Relaxed crystal structures

Y6FeSb2 (Pmm2), relaxed in r2SCAN:
{"group": "Pmm2", "cell": {"a": 4.216, "b": 14.366, "c": 8.191}, "sites": [["Y", "1a", 0, 0, 0], ["Y", "1b", 0, 0.5, 0.4985], ["Y", "1c", 0.5, 0, 0.3595], ["Y", "1d", 0.5, 0.5, 0.8507], ["Y", "2g", 0, 0.2049, 0.3931], ["Y", "2g", 0, 0.2978, 0.8928], ["Y", "2h", 0.5, 0.1207, 0.7151], ["Y", "2h", 0.5, 0.3833, 0.2135], ["Fe", "1a", 0, 0, 0.6131], ["Fe", "1b", 0, 0.5, 0.0868], ["Sb", "2h", 0.5, 0.1679, 0.0979], ["Sb", "2h", 0.5, 0.3327, 0.5949]]}

Li4FeSb2 (P-4m2), relaxed in r2SCAN:
{"group": "P-4m2", "cell": {"a": 4.535, "c": 6.218}, "sites": [["Fe", "1a", 0, 0, 0], ["Sb", "2g", 0, 0.5, 0.2312], ["Li", "1c", 0.5, 0.5, 0.5], ["Li", "1d", 0, 0, 0.5], ["Li", "2g", 0, 0.5, 0.775]]}

FeRuSb (F-43m), relaxed in PBE:
{"group": "F-43m", "cell": {"a": 6.032}, "sites": [["Fe", "4a", 0, 0, 0], ["Ru", "4c", 0.25, 0.25, 0.25], ["Sb", "4b", 0.5, 0.5, 0.5]]}

TaFe3Sb2 (P-4m2), relaxed in r2SCAN:
{"group": "P-4m2", "cell": {"a": 4.194, "c": 5.91}, "sites": [["Ta", "1a", 0, 0, 0], ["Fe", "1c", 0.5, 0.5, 0.5], ["Fe", "2g", 0, 0.5, 0.2456], ["Sb", "1b", 0.5, 0.5, 0], ["Sb", "1d", 0, 0, 0.5]]}

YFe2Rh3Sb3 (Imm2), relaxed in r2SCAN:
{"group": "Imm2", "cell": {"a": 4.416, "b": 13.006, "c": 6.234}, "sites": [["Y", "2a", 0, 0, 0], ["Fe", "4d", 0, 0.3334, 0.0116], ["Rh", "2b", 0, 0.5, 0.2344], ["Rh", "4d", 0, 0.1746, 0.2708], ["Sb", "2a", 0, 0, 0.4993], ["Sb", "4d", 0, 0.3305, 0.5265]]}

Y2FeTe4 (R-3m), relaxed in r2SCAN:
{"group": "R-3m", "cell": {"a": 4.297, "c": 41.952}, "sites": [["Fe", "3a", 0, 0, 0], ["Y", "6c", 0, 0, 0.4189], ["Te", "6c", 0, 0, 0.2971], ["Te", "6c", 0, 0, 0.1242]]}
